Relaxed point defects in CaB2C2 (I4/mcm)

Each is one defect in a periodic cell, named by the atoms that it adds and removes. Nearby atoms may have rearranged, and its site needn't be the most stable one. Unless it was free, the lattice is the bulk crystal's, which may come from another functional.

One C vacancy (B32C31Ca16, charge +4), relaxed in r2SCAN+rVV10:
79
Lattice="5.3434 5.3434 -7.3324 5.3434 5.3434 7.3324 5.3434 -5.3434 -7.3324" pbc="T T T"
C 8.864 0.844 -10.972
C 11.537 1.812 -11.025
B 9.947 1.93 -11.01
B 8.743 -0.743 -10.947
Ca 8.027 2.702 -9.214
Ca 13.343 2.687 -9.203
B 5.979 -3.72 -7.332
C 8.942 -0.899 -7.336
B 7.564 -0.469 -7.336
B 8.756 0.747 -7.335
C 7.111 0.908 -7.33
C 9.822 1.815 -7.339
B 11.421 1.93 -7.333
B 6.05 1.993 -7.333
B 9.955 3.413 -7.333
C 11.534 3.524 -7.33
C 6.204 3.576 -7.331
C 8.872 4.499 -7.334
C 14.227 4.512 -7.334
B 7.331 4.58 -7.332
B 12.63 4.602 -7.331
Ca 8.031 2.702 -5.451
Ca 13.346 2.687 -5.463
Ca 10.696 5.335 -5.461
Ca 5.3 0.052 -5.424
Ca 5.319 5.279 -5.39
C 7.15 -0.86 -3.764
B 6.071 -1.944 -3.722
C 4.478 -1.825 -3.699
B 3.403 -0.739 -3.681
B 8.743 -0.743 -3.718
B 7.274 0.729 -3.72
C 3.526 0.848 -3.669
C 8.864 0.843 -3.689
C 6.196 1.815 -3.697
B 4.602 1.933 -3.668
B 9.947 1.93 -3.656
B 6.071 3.4 -3.666
C 7.153 4.488 -3.66
B 8.747 4.604 -3.652
B 7.275 6.075 -3.669
C 8.869 6.192 -3.66
B 9.946 7.275 -3.664
C 11.538 1.812 -3.648
B 11.414 3.4 -3.612
C 4.48 3.518 -3.638
C 9.822 3.519 -3.631
C 12.493 4.483 -3.572
B 12.617 6.072 -3.614
C 11.539 7.158 -3.639
Ca 5.355 -0.009 -1.873
Ca 2.725 2.626 -1.909
Ca 7.946 2.641 -1.945
Ca 5.373 5.351 -1.878
Ca 10.646 5.395 -1.909
B 3.447 0.724 -0.001
B 8.737 0.711 0.002
C 7.174 0.861 0.003
C 1.858 0.953 0.001
C 4.507 1.816 -0.002
B 6.115 1.93 0.001
C 9.866 1.878 0.002
B 9.602 3.317 0
B 4.683 3.38 -0.002
C 6.248 3.519 0.002
C 8.952 4.547 -0.002
B 7.264 4.646 0.001
B 8.739 6.133 -0.002
C 7.169 6.203 0.001
C 9.83 7.195 -0.005
B 9.955 8.78 -0.001
Ca 2.73 2.625 1.908
Ca 7.948 2.641 1.944
Ca 5.369 5.351 1.878
C 4.479 3.518 3.642
B 6.071 3.399 3.665
C 7.153 4.487 3.656
B 7.275 6.074 3.667
Ca 5.321 5.28 5.39

One C vacancy (B32C31Ca16, charge +2), loosely relaxed in r2SCAN+rVV10:
79
Lattice="5.3434 5.3434 -7.3324 5.3434 5.3434 7.3324 5.3434 -5.3434 -7.3324" pbc="T T T"
B 8.752 -0.741 -10.972
C 8.869 0.849 -10.981
C 11.54 1.82 -11.002
B 9.948 1.932 -10.993
Ca 8.016 2.708 -9.194
B 5.939 -3.41 -7.329
C 8.934 -0.876 -7.336
B 7.518 -0.498 -7.336
B 8.762 0.747 -7.336
C 7.134 0.912 -7.331
C 9.822 1.816 -7.337
B 11.441 1.9 -7.331
B 6.058 1.994 -7.332
B 9.914 3.426 -7.334
C 11.508 3.491 -7.331
C 6.175 3.571 -7.332
C 8.835 4.531 -7.333
C 14.179 4.461 -7.332
B 12.579 4.569 -7.33
B 7.254 4.66 -7.331
Ca 5.337 0 -5.47
Ca 8.008 2.709 -5.471
Ca 13.35 2.667 -5.487
Ca 5.333 5.331 -5.476
Ca 10.687 5.339 -5.488
B 6.079 -1.934 -3.683
C 4.485 -1.821 -3.676
C 7.158 -0.852 -3.714
B 3.409 -0.738 -3.675
B 8.753 -0.741 -3.689
B 7.278 0.74 -3.69
C 8.87 0.849 -3.683
C 3.528 0.852 -3.67
C 6.2 1.822 -3.682
C 11.541 1.819 -3.669
B 4.606 1.934 -3.664
B 9.949 1.932 -3.67
B 6.079 3.408 -3.666
B 11.422 3.409 -3.653
C 9.828 3.522 -3.656
C 7.159 4.495 -3.66
B 8.753 4.605 -3.656
B 7.276 6.081 -3.668
C 8.872 6.195 -3.661
C 11.542 7.164 -3.653
B 9.949 7.277 -3.665
C 4.487 3.522 -3.647
C 12.502 4.491 -3.62
B 12.622 6.083 -3.645
Ca 10.668 -0.012 -1.857
Ca 2.681 2.661 -1.861
Ca 8.011 2.653 -1.854
Ca 5.371 5.338 -1.858
Ca 10.674 5.343 -1.863
Ca 5.336 -0.004 -1.845
Ca 8.015 8.014 -1.845
B 8.682 0.671 0
B 3.389 0.785 -0.002
C 7.124 0.815 0.005
C 1.785 0.96 0.001
C 4.495 1.833 -0.002
C 9.783 1.763 -0.002
B 6.083 1.915 0.002
B 9.948 3.272 -0.001
B 4.665 3.394 -0.003
C 6.244 3.509 0
C 8.973 4.45 -0.001
B 7.327 4.581 0.002
B 8.792 6.051 -0.001
C 7.193 6.162 0
C 9.841 7.163 -0.003
B 9.929 8.757 -0.002
Ca 2.671 2.661 1.858
Ca 8 2.655 1.854
Ca 5.383 5.337 1.857
C 4.487 3.522 3.648
B 6.08 3.407 3.662
C 7.16 4.494 3.658
B 7.276 6.081 3.661

One C vacancy (B32C31Ca16, charge +3, atomic moments summing to 0.5 μB), relaxed in r2SCAN+rVV10:
79
Lattice="5.3434 5.3434 -7.3324 5.3434 5.3434 7.3324 5.3434 -5.3434 -7.3324" pbc="T T T"
B 8.747 -0.741 -10.963
C 8.867 0.847 -10.98
C 11.539 1.816 -11.016
B 9.948 1.932 -11.006
Ca 8.021 2.701 -9.208
Ca 13.35 2.678 -9.193
B 5.975 -3.612 -7.331
C 8.93 -0.888 -7.337
B 7.519 -0.499 -7.335
B 8.753 0.741 -7.335
C 7.126 0.912 -7.33
C 9.821 1.812 -7.338
B 11.427 1.92 -7.333
B 6.056 1.993 -7.333
B 9.94 3.414 -7.333
C 11.524 3.512 -7.33
C 6.191 3.573 -7.33
C 8.86 4.507 -7.334
C 14.207 4.492 -7.334
B 7.304 4.608 -7.332
B 12.61 4.592 -7.331
Ca 8.025 2.7 -5.457
Ca 13.353 2.677 -5.472
Ca 10.689 5.339 -5.471
Ca 5.316 0.029 -5.446
Ca 5.325 5.299 -5.425
B 6.075 -1.939 -3.703
C 4.482 -1.822 -3.687
C 7.154 -0.856 -3.733
B 3.407 -0.738 -3.677
B 8.747 -0.741 -3.701
B 7.277 0.734 -3.7
C 8.867 0.847 -3.681
C 3.528 0.851 -3.668
C 6.199 1.819 -3.686
C 11.54 1.816 -3.657
B 4.604 1.934 -3.666
B 9.948 1.932 -3.66
B 6.076 3.404 -3.663
C 7.156 4.492 -3.661
B 8.751 4.606 -3.656
B 7.277 6.078 -3.667
C 8.872 6.194 -3.66
C 11.542 7.162 -3.651
B 9.948 7.277 -3.667
B 11.418 3.404 -3.632
C 4.483 3.521 -3.643
C 9.826 3.521 -3.642
C 12.498 4.487 -3.604
B 12.62 6.078 -3.633
Ca 5.348 -0.004 -1.862
Ca 2.703 2.644 -1.888
Ca 7.975 2.654 -1.899
Ca 5.372 5.345 -1.869
Ca 10.662 5.372 -1.886
B 3.427 0.743 -0.001
B 8.715 0.696 0.001
C 7.154 0.846 0.004
C 1.832 0.94 0.001
C 4.499 1.823 -0.003
C 9.832 1.829 0
B 6.099 1.926 0.001
B 9.759 3.315 0
B 4.666 3.387 -0.002
C 6.239 3.517 0.002
C 8.939 4.503 -0.002
B 7.282 4.622 0.001
B 8.758 6.099 -0.001
C 7.176 6.19 0.002
C 9.835 7.181 -0.004
B 9.944 8.771 -0.001
Ca 2.707 2.644 1.887
Ca 7.977 2.655 1.898
Ca 5.368 5.345 1.868
C 4.483 3.521 3.647
B 6.076 3.404 3.662
C 7.156 4.491 3.656
B 7.277 6.078 3.666
Ca 5.328 5.3 5.424

One Ca vacancy (B32C32Ca15, charge -2), relaxed in r2SCAN+rVV10:
79
Lattice="5.3434 5.3434 -7.3324 5.3434 5.3434 7.3324 5.3434 -5.3434 -7.3324" pbc="T T T"
B 8.776 -0.726 -10.989
B 9.964 1.906 -10.99
C 8.863 0.851 -10.924
C 11.543 1.824 -10.924
Ca 8.012 -2.668 -9.168
Ca 8.013 2.673 -9.17
B 6.086 1.936 -7.36
C 6.201 3.513 -7.412
C 14.207 4.486 -7.413
B 12.626 4.595 -7.36
B 6.064 -3.439 -7.349
C 6.196 -1.83 -7.324
C 8.87 -0.857 -7.317
B 7.273 -0.751 -7.315
B 8.75 0.737 -7.319
C 7.157 0.844 -7.322
C 9.827 1.818 -7.315
B 11.423 1.929 -7.322
B 9.939 3.411 -7.317
C 11.536 3.52 -7.329
C 8.864 4.491 -7.329
B 7.252 4.618 -7.347
Ca 5.341 -0.001 -5.502
Ca 7.965 2.718 -5.501
Ca 10.685 5.343 -5.503
C 4.486 -1.829 -3.676
C 7.158 -0.852 -3.683
B 3.412 -0.75 -3.688
B 8.751 -0.744 -3.686
B 7.273 0.743 -3.69
C 3.527 0.845 -3.678
C 8.87 0.85 -3.688
C 6.198 1.823 -3.681
C 11.544 1.818 -3.696
B 9.948 1.929 -3.682
B 6.063 3.432 -3.656
B 11.432 3.411 -3.689
C 9.835 3.521 -3.671
C 12.507 4.491 -3.682
B 7.251 6.063 -3.658
C 8.864 6.189 -3.676
C 11.536 7.16 -3.676
B 9.94 7.269 -3.687
B 6.085 -1.942 -3.646
B 4.599 1.936 -3.645
C 4.484 3.513 -3.587
C 7.165 4.485 -3.595
B 8.745 4.595 -3.644
B 12.626 6.085 -3.645
Ca 5.343 5.338 -1.882
Ca 5.344 -0.003 -1.837
Ca 8.007 2.663 -1.838
Ca 10.688 5.342 -1.837
Ca 8.018 8.008 -1.835
C 1.822 0.852 -0.078
C 9.828 1.824 -0.085
B 3.402 0.742 -0.028
B 8.777 0.72 -0.015
C 7.164 0.845 0.008
C 4.492 1.816 -0.001
B 6.089 1.926 0.016
B 4.605 3.408 0.01
B 9.941 3.401 -0.028
C 6.201 3.519 0.024
C 8.87 4.493 0.006
B 7.278 4.6 0.014
B 8.754 6.088 0.016
C 7.157 6.193 0.02
C 9.83 7.166 0.004
B 9.965 8.775 -0.016
Ca 2.623 2.619 1.829
Ca 8.063 2.617 1.83
Ca 5.339 5.339 1.83
Ca 8.066 8.06 1.829
B 6.08 3.409 3.65
C 4.484 3.518 3.641
C 7.159 4.487 3.64
B 7.278 6.081 3.645
Ca 5.344 5.337 5.543

One B vacancy (B31C32Ca16, charge -3), loosely relaxed in r2SCAN+rVV10:
79
Lattice="5.3434 5.3434 -7.3324 5.3434 5.3434 7.3324 5.3434 -5.3434 -7.3324" pbc="T T T"
Ca 10.68 0.015 -12.821
B 8.76 -0.739 -11.005
C 8.875 0.86 -11.009
C 11.549 1.825 -11.008
B 9.953 1.937 -11.003
Ca 8.01 2.676 -9.172
Ca 7.993 -2.564 -9.048
B 6.056 -3.42 -7.33
C 6.144 -1.879 -7.285
C 9.047 -0.866 -7.343
B 8.623 0.609 -7.341
C 7.135 1.015 -7.337
C 9.769 1.773 -7.343
B 11.385 1.887 -7.334
B 6.082 2.036 -7.333
B 9.894 3.371 -7.337
C 11.493 3.476 -7.331
C 6.129 3.622 -7.327
C 8.846 4.481 -7.338
B 12.566 4.55 -7.333
C 14.155 4.462 -7.334
B 7.252 4.643 -7.337
Ca 7.994 -2.565 -5.617
Ca 5.46 -0.025 -5.62
Ca 8.022 2.676 -5.501
Ca 10.655 5.336 -5.476
B 6.089 -1.924 -3.676
C 4.496 -1.812 -3.678
C 7.166 -0.848 -3.651
B 3.427 -0.731 -3.692
B 8.759 -0.739 -3.661
C 3.536 0.86 -3.674
C 8.876 0.861 -3.66
C 6.207 1.826 -3.655
C 11.549 1.825 -3.658
B 4.608 1.934 -3.666
B 9.953 1.937 -3.663
B 6.093 3.422 -3.671
B 11.433 3.419 -3.657
C 4.493 3.531 -3.672
C 9.84 3.532 -3.651
C 7.168 4.499 -3.677
C 12.509 4.496 -3.68
B 7.285 6.098 -3.685
B 12.622 6.092 -3.685
C 8.879 6.203 -3.658
C 11.55 7.17 -3.684
B 9.951 7.277 -3.669
B 7.28 0.749 -3.649
B 8.77 4.613 -3.642
Ca 5.322 -0.005 -1.859
Ca 8.002 7.997 -1.862
Ca 10.688 0.016 -1.846
Ca 8.03 2.662 -1.839
Ca 5.352 5.338 -1.831
Ca 10.808 5.326 -1.713
B 3.418 0.748 -0.004
B 8.716 0.704 -0.005
C 7.129 0.793 -0.001
C 1.828 0.871 -0.007
C 4.518 1.803 -0.003
C 9.783 1.763 -0.014
B 6.102 1.886 0.001
B 4.712 3.415 -0.001
B 9.94 3.384 0.004
C 6.298 3.461 0.01
C 8.889 4.49 -0.007
B 7.315 4.584 -0.003
B 8.757 6.082 -0.002
C 7.145 6.175 -0.001
C 9.812 7.188 -0.004
B 9.902 8.776 -0.001
Ca 8.038 2.663 1.839
Ca 5.341 5.339 1.823
Ca 8.009 7.997 1.858
B 6.092 3.423 3.666
C 4.493 3.531 3.671
C 7.167 4.499 3.669
B 7.285 6.098 3.683

One B vacancy (B31C32Ca16, charge -1, atomic moments summing to 1.2 μB), relaxed in r2SCAN+rVV10:
79
Lattice="5.3434 5.3434 -7.3324 5.3434 5.3434 7.3324 5.3434 -5.3434 -7.3324" pbc="T T T"
Ca 10.67 0.014 -12.843
B 8.758 -0.739 -11.001
C 8.874 0.854 -10.996
C 11.547 1.826 -11.012
B 9.953 1.936 -11.004
Ca 8.02 2.697 -9.192
Ca 7.975 -2.586 -9.08
B 6.044 -3.404 -7.334
C 6.162 -1.853 -7.324
C 9.06 -0.809 -7.338
B 8.689 0.677 -7.336
C 7.206 1.05 -7.333
C 9.801 1.791 -7.338
B 11.407 1.901 -7.333
B 6.065 1.987 -7.333
B 9.914 3.385 -7.335
C 11.511 3.489 -7.33
C 6.153 3.576 -7.331
C 8.851 4.483 -7.337
C 14.171 4.458 -7.336
B 7.256 4.626 -7.334
B 12.582 4.565 -7.333
Ca 7.975 -2.585 -5.588
Ca 5.433 -0.04 -5.594
Ca 8.025 2.697 -5.476
Ca 10.666 5.336 -5.495
B 6.086 -1.927 -3.671
C 4.496 -1.816 -3.676
C 7.165 -0.846 -3.663
B 3.422 -0.731 -3.688
B 8.758 -0.739 -3.665
B 7.28 0.746 -3.661
C 3.534 0.855 -3.671
C 8.874 0.854 -3.666
C 6.203 1.826 -3.662
C 11.547 1.826 -3.659
B 4.609 1.934 -3.668
B 9.953 1.936 -3.662
B 6.089 3.419 -3.668
B 11.43 3.417 -3.663
C 4.494 3.526 -3.667
C 9.839 3.527 -3.653
C 7.167 4.5 -3.675
C 12.508 4.497 -3.674
B 7.287 6.094 -3.687
B 12.623 6.089 -3.674
C 8.877 6.198 -3.657
C 11.547 7.169 -3.678
B 9.952 7.277 -3.667
B 8.765 4.612 -3.645
Ca 5.373 5.352 -1.853
Ca 5.326 -0.007 -1.84
Ca 10.674 0.014 -1.824
Ca 8.024 2.657 -1.821
Ca 8.01 7.997 -1.847
Ca 10.778 5.302 -1.741
B 3.393 0.744 -0.002
B 8.717 0.703 -0.002
C 7.123 0.81 0.001
C 1.806 0.861 -0.001
C 4.485 1.813 -0.003
C 9.778 1.763 -0.005
B 6.077 1.9 -0.001
B 4.654 3.392 -0.001
B 9.949 3.373 -0.001
C 6.25 3.487 0.002
C 8.875 4.471 -0.003
B 7.296 4.584 -0.001
B 8.757 6.063 -0.001
C 7.156 6.181 0.002
C 9.823 7.159 -0.004
B 9.914 8.753 -0.002
Ca 8.027 2.655 1.819
Ca 5.368 5.351 1.849
Ca 8.015 7.998 1.844
B 6.089 3.419 3.663
C 4.493 3.526 3.669
C 7.167 4.5 3.668
B 7.287 6.094 3.684

One B vacancy (B31C32Ca16, charge -2, atomic moments summing to 0.7 μB), loosely relaxed in r2SCAN+rVV10:
79
Lattice="5.3434 5.3434 -7.3324 5.3434 5.3434 7.3324 5.3434 -5.3434 -7.3324" pbc="T T T"
Ca 10.677 0.015 -12.823
B 8.759 -0.737 -11
C 8.876 0.859 -11.001
C 11.551 1.826 -11.012
B 9.956 1.935 -11.007
Ca 8.03 2.691 -9.206
Ca 7.978 -2.583 -9.089
B 6.053 -3.403 -7.335
C 6.16 -1.852 -7.324
C 9.053 -0.82 -7.337
B 8.682 0.666 -7.336
C 7.195 1.039 -7.333
C 9.792 1.784 -7.337
B 11.399 1.899 -7.334
B 6.069 1.99 -7.334
B 9.905 3.378 -7.335
C 11.504 3.489 -7.332
C 6.15 3.581 -7.332
C 8.85 4.481 -7.335
C 14.167 4.459 -7.334
B 7.256 4.629 -7.336
B 12.577 4.56 -7.334
Ca 7.971 -2.584 -5.578
Ca 5.436 -0.039 -5.574
Ca 8.028 2.691 -5.462
Ca 10.667 5.333 -5.475
B 6.087 -1.925 -3.675
C 4.493 -1.814 -3.682
C 7.163 -0.848 -3.662
B 3.422 -0.732 -3.691
B 8.758 -0.737 -3.67
B 7.279 0.747 -3.655
C 3.535 0.857 -3.672
C 8.876 0.859 -3.666
C 6.206 1.824 -3.66
C 11.551 1.826 -3.654
B 4.609 1.933 -3.667
B 9.955 1.935 -3.661
B 6.088 3.42 -3.667
B 11.43 3.419 -3.657
C 4.489 3.528 -3.668
C 9.836 3.529 -3.651
C 7.166 4.496 -3.676
C 12.506 4.495 -3.672
B 7.285 6.094 -3.684
B 12.623 6.09 -3.677
C 8.878 6.201 -3.661
C 11.549 7.168 -3.677
B 9.952 7.277 -3.671
B 8.765 4.611 -3.646
Ca 5.32 -0.012 -1.86
Ca 5.364 5.351 -1.861
Ca 8.003 7.997 -1.866
Ca 10.672 0.015 -1.844
Ca 8.03 2.659 -1.834
Ca 10.775 5.304 -1.76
B 3.405 0.743 -0.001
B 8.723 0.707 -0.001
C 7.129 0.805 -0.001
C 1.819 0.865 -0.003
C 4.492 1.816 -0.002
C 9.788 1.765 -0.004
B 6.085 1.897 -0.002
B 4.665 3.4 0.001
B 9.949 3.376 0.001
C 6.261 3.483 0.002
C 8.882 4.48 -0.002
B 7.302 4.583 -0.002
B 8.751 6.071 0
C 7.149 6.18 0
C 9.823 7.161 -0.002
B 9.913 8.758 -0.001
Ca 8.027 2.66 1.833
Ca 5.365 5.351 1.857
Ca 7.999 7.996 1.863
B 6.087 3.42 3.666
C 4.489 3.528 3.665
C 7.165 4.497 3.673
B 7.285 6.094 3.685

One interstitial C atom (B32C33Ca16, charge +2), loosely relaxed in r2SCAN+rVV10:
81
Lattice="5.3434 5.3434 -7.3324 5.3434 5.3434 7.3324 5.3434 -5.3434 -7.3324" pbc="T T T"
Ca 10.628 0 -12.77
B 8.745 -0.742 -10.989
C 8.867 0.852 -10.985
C 11.536 1.825 -11.015
B 9.94 1.94 -10.995
Ca 10.67 0.002 -9.184
Ca 7.984 2.721 -9.222
B 6.072 -3.406 -7.372
C 6.221 -1.846 -7.364
B 7.293 -0.755 -7.365
C 8.877 -0.839 -7.355
C 7.148 0.839 -7.353
B 8.732 0.755 -7.37
C 9.803 1.846 -7.365
B 11.413 1.943 -7.36
B 9.949 3.406 -7.37
C 11.512 3.545 -7.36
C 14.199 4.483 -7.364
B 12.602 4.621 -7.368
B 6.06 1.897 -7.326
C 6.161 3.491 -7.292
C 8.826 4.527 -7.233
B 7.208 4.538 -7.138
Ca 5.369 -0.017 -5.524
Ca 10.663 0.022 -5.524
Ca 13.328 2.692 -5.524
Ca 8.003 -2.608 -5.435
Ca 8.011 2.605 -5.434
Ca 10.748 5.341 -5.435
C 3.526 0.853 -3.865
B 3.4 -0.731 -3.804
B 6.069 -1.928 -3.663
C 4.474 -1.814 -3.672
B 7.271 0.735 -3.651
C 6.194 1.82 -3.674
C 11.548 1.813 -3.675
B 4.598 1.929 -3.748
B 9.954 1.928 -3.66
B 6.077 3.409 -3.668
B 11.425 3.403 -3.665
C 4.479 3.517 -3.686
C 9.83 3.519 -3.678
C 7.154 4.492 -3.678
C 12.5 4.49 -3.653
B 8.751 4.604 -3.677
B 7.272 6.083 -3.681
B 12.621 6.084 -3.659
C 8.869 6.195 -3.675
C 11.544 7.168 -3.688
B 9.947 7.277 -3.667
C 7.151 -0.848 -3.645
B 8.753 -0.735 -3.646
C 8.871 0.848 -3.646
Ca 5.289 0.036 -1.904
Ca 2.705 2.621 -1.892
Ca 8.017 2.667 -1.857
Ca 10.685 5.341 -1.852
Ca 8.017 8.018 -1.854
C 2.676 -0.007 -1.019
B 8.764 0.719 -0.042
C 7.167 0.857 -0.029
C 9.852 1.797 -0.036
C 4.522 1.852 0.038
B 6.11 1.948 0.008
B 4.621 3.446 0
B 9.955 3.399 -0.035
C 6.204 3.532 -0.016
C 8.876 4.483 -0.035
B 7.286 4.615 -0.027
B 8.739 6.071 -0.027
C 7.148 6.202 -0.034
C 9.82 7.153 -0.014
B 9.915 8.738 0.005
C 1.854 0.814 0.092
B 3.47 0.809 0.188
Ca 8.024 2.65 1.808
C 7.153 4.491 3.469
B 7.28 6.075 3.527
B 6.081 3.412 3.581
C 4.485 3.525 3.658
Ca 5.385 5.309 5.431

One interstitial C atom (B32C33Ca16, charge +4), relaxed in r2SCAN+rVV10:
81
Lattice="5.3434 5.3434 -7.3324 5.3434 5.3434 7.3324 5.3434 -5.3434 -7.3324" pbc="T T T"
Ca 10.648 0.017 -12.79
B 8.761 -0.725 -11.068
C 11.561 1.837 -11.065
C 8.893 0.859 -11.042
B 9.97 1.948 -11.016
Ca 8.063 -2.535 -9.214
Ca 8.057 2.448 -9.177
Ca 13.348 2.679 -9.182
C 8.79 4.505 -7.713
B 6.036 -3.427 -7.532
B 9.932 3.365 -7.526
C 6.214 -1.876 -7.364
C 9.795 1.816 -7.359
C 11.488 3.542 -7.369
C 8.867 -0.863 -7.298
B 7.278 -0.77 -7.317
B 8.73 0.715 -7.299
C 7.139 0.814 -7.287
B 6.046 1.871 -7.267
B 11.399 1.938 -7.35
B 7.187 4.494 -7.286
C 14.179 4.472 -7.31
B 12.588 4.611 -7.329
C 6.141 3.464 -7.221
Ca 5.319 -0.027 -5.499
Ca 10.656 0.034 -5.536
Ca 8.041 2.635 -5.453
Ca 13.325 2.646 -5.51
Ca 10.701 5.376 -5.497
B 6.096 -1.927 -3.725
C 4.484 -1.809 -3.652
C 7.175 -0.842 -3.725
B 8.763 -0.705 -3.692
B 7.286 0.754 -3.725
C 3.535 0.865 -3.67
C 8.874 0.878 -3.708
C 6.214 1.839 -3.703
C 11.547 1.821 -3.66
B 4.63 1.968 -3.727
B 9.957 1.958 -3.685
B 6.105 3.432 -3.697
B 11.427 3.428 -3.729
C 4.497 3.536 -3.712
C 9.847 3.546 -3.719
C 7.185 4.522 -3.685
C 12.509 4.513 -3.744
B 8.778 4.639 -3.695
B 7.304 6.108 -3.698
B 12.651 6.099 -3.704
C 8.92 6.244 -3.698
B 10.005 7.336 -3.677
C 11.61 7.231 -3.634
B 3.487 -0.69 -3.499
Ca 10.452 0.049 -1.856
Ca 5.479 0.056 -1.883
Ca 8 2.696 -1.86
Ca 5.366 5.33 -1.858
Ca 10.698 5.334 -1.847
C 2.286 -0.359 -1.409
C 1.832 0.777 -0.4
B 3.436 0.762 -0.174
C 4.485 1.817 -0.064
B 8.727 0.714 0.031
C 7.147 0.854 0.033
C 9.826 1.786 -0.023
B 6.084 1.937 0.019
B 4.609 3.415 0.018
B 9.953 3.386 -0.009
C 8.871 4.475 -0.022
B 7.268 4.602 -0.001
B 8.727 6.056 -0.029
C 7.138 6.196 -0.034
C 9.811 7.141 0.023
C 6.189 3.522 0.071
B 9.887 8.72 0.06
Ca 2.704 2.691 1.842
Ca 8.042 2.658 1.789
C 4.545 3.595 3.716
B 7.322 6.165 3.825
B 6.096 3.426 3.972
C 7.271 4.611 4.489

One interstitial C atom (B32C33Ca16, charge -2), loosely relaxed in r2SCAN+rVV10:
81
Lattice="5.3434 5.3434 -7.3324 5.3434 5.3434 7.3324 5.3434 -5.3434 -7.3324" pbc="T T T"
B 9.961 1.92 -11.064
B 8.768 -0.755 -11.027
C 8.885 0.834 -11.045
C 11.555 1.808 -11.035
Ca 10.672 0.008 -9.183
Ca 7.996 2.618 -9.24
Ca 13.351 2.671 -9.178
C 8.79 4.566 -8.121
B 6.092 -3.416 -7.359
C 6.198 -1.819 -7.358
C 8.875 -0.862 -7.359
B 7.283 -0.756 -7.353
C 7.155 0.833 -7.359
B 8.74 0.752 -7.355
B 6.082 1.922 -7.358
C 9.781 1.863 -7.356
B 11.375 1.974 -7.355
C 6.202 3.476 -7.358
B 9.845 3.506 -7.355
C 11.493 3.573 -7.357
C 14.22 4.481 -7.36
B 7.312 4.585 -7.359
B 12.611 4.61 -7.353
C 8.789 4.569 -6.593
Ca 5.4 5.328 -5.551
Ca 5.361 -0.004 -5.548
Ca 10.675 0.006 -5.535
Ca 7.982 2.605 -5.474
Ca 13.346 2.678 -5.54
Ca 10.753 5.367 -5.481
C 4.502 -1.837 -3.78
C 3.535 0.841 -3.756
B 6.091 -1.944 -3.731
C 7.173 -0.863 -3.706
B 3.422 -0.753 -3.742
B 8.767 -0.756 -3.685
B 7.29 0.727 -3.693
C 8.884 0.833 -3.669
C 6.207 1.808 -3.694
C 11.555 1.809 -3.686
B 4.612 1.919 -3.714
B 9.962 1.918 -3.65
B 6.093 3.406 -3.673
B 11.436 3.398 -3.659
C 4.504 3.511 -3.696
C 12.518 4.48 -3.676
B 7.29 6.071 -3.658
B 12.634 6.07 -3.691
C 11.553 7.153 -3.689
B 9.957 7.26 -3.664
C 9.846 3.504 -3.609
C 7.173 4.481 -3.629
B 8.767 4.589 -3.639
C 8.879 6.184 -3.626
Ca 5.395 0.018 -1.901
Ca 2.701 2.617 -1.838
Ca 8.019 2.671 -1.835
Ca 10.697 5.339 -1.838
B 3.428 0.703 -0.027
B 8.762 0.74 -0.025
C 1.799 0.868 -0.028
C 7.175 0.861 -0.026
C 4.53 1.816 -0.024
C 9.827 1.821 -0.027
B 6.094 1.939 -0.026
B 4.612 3.393 -0.027
B 9.943 3.419 -0.03
C 6.214 3.542 -0.025
C 8.866 4.504 -0.028
B 7.259 4.626 -0.023
B 8.739 6.093 -0.027
C 7.118 6.224 -0.025
C 9.811 7.146 -0.026
B 9.959 8.742 -0.027
Ca 2.691 2.619 1.787
Ca 8.015 2.67 1.78
B 6.09 3.407 3.62
C 4.501 3.509 3.646
C 7.171 4.481 3.578
B 7.29 6.071 3.597
Ca 5.395 5.325 5.5

One interstitial C atom (B32C33Ca16, charge +1, atomic moments summing to 0.5 μB), loosely relaxed in r2SCAN+rVV10:
81
Lattice="5.3434 5.3434 -7.3324 5.3434 5.3434 7.3324 5.3434 -5.3434 -7.3324" pbc="T T T"
Ca 10.635 -0.013 -12.788
B 8.746 -0.741 -10.99
C 8.866 0.853 -10.982
C 11.537 1.825 -11.015
B 9.94 1.938 -10.996
Ca 10.676 0.004 -9.182
Ca 7.97 2.745 -9.204
Ca 13.353 2.671 -9.184
B 6.076 -3.409 -7.35
C 6.218 -1.846 -7.362
B 7.291 -0.755 -7.366
C 8.877 -0.838 -7.362
C 7.147 0.838 -7.36
B 8.732 0.755 -7.369
C 9.806 1.845 -7.363
B 11.414 1.94 -7.361
C 11.514 3.544 -7.355
C 14.199 4.483 -7.365
B 12.604 4.619 -7.364
B 6.06 1.903 -7.334
B 9.948 3.408 -7.348
C 6.155 3.479 -7.283
B 7.211 4.538 -7.156
C 8.831 4.529 -7.183
Ca 8.023 -2.617 -5.454
Ca 5.372 -0.015 -5.534
Ca 10.658 0.016 -5.533
Ca 7.993 2.616 -5.453
Ca 13.332 2.698 -5.532
Ca 10.74 5.356 -5.455
C 3.526 0.854 -3.875
B 3.399 -0.731 -3.805
B 6.07 -1.927 -3.666
C 4.474 -1.813 -3.676
B 8.753 -0.735 -3.652
B 7.27 0.735 -3.655
C 6.193 1.817 -3.671
C 11.548 1.813 -3.679
B 4.598 1.929 -3.749
B 9.953 1.926 -3.663
B 6.075 3.409 -3.668
B 11.426 3.405 -3.667
C 4.479 3.518 -3.688
C 9.83 3.518 -3.679
C 7.154 4.49 -3.677
B 8.75 4.604 -3.677
B 7.273 6.082 -3.681
B 12.62 6.084 -3.661
C 8.869 6.196 -3.675
C 11.544 7.168 -3.689
B 9.948 7.277 -3.664
C 7.152 -0.848 -3.649
C 8.871 0.848 -3.648
C 12.501 4.49 -3.649
Ca 5.263 0.044 -1.881
Ca 2.717 2.597 -1.873
Ca 8.021 2.672 -1.853
Ca 10.682 5.341 -1.849
C 2.671 -0.008 -1.022
B 8.763 0.724 -0.037
C 7.168 0.86 -0.031
C 9.854 1.799 -0.03
C 4.525 1.864 0.041
B 6.109 1.952 -0.003
B 4.62 3.439 -0.007
B 9.953 3.403 -0.034
C 6.211 3.537 -0.029
C 8.877 4.485 -0.033
B 7.284 4.611 -0.029
B 8.74 6.075 -0.03
C 7.146 6.201 -0.031
C 9.812 7.149 -0.028
B 9.915 8.734 -0.002
C 1.85 0.813 0.144
B 3.469 0.805 0.168
Ca 8.027 2.646 1.799
C 7.153 4.49 3.456
B 7.281 6.075 3.522
B 6.082 3.414 3.582
C 4.487 3.526 3.664
Ca 5.41 5.297 5.453
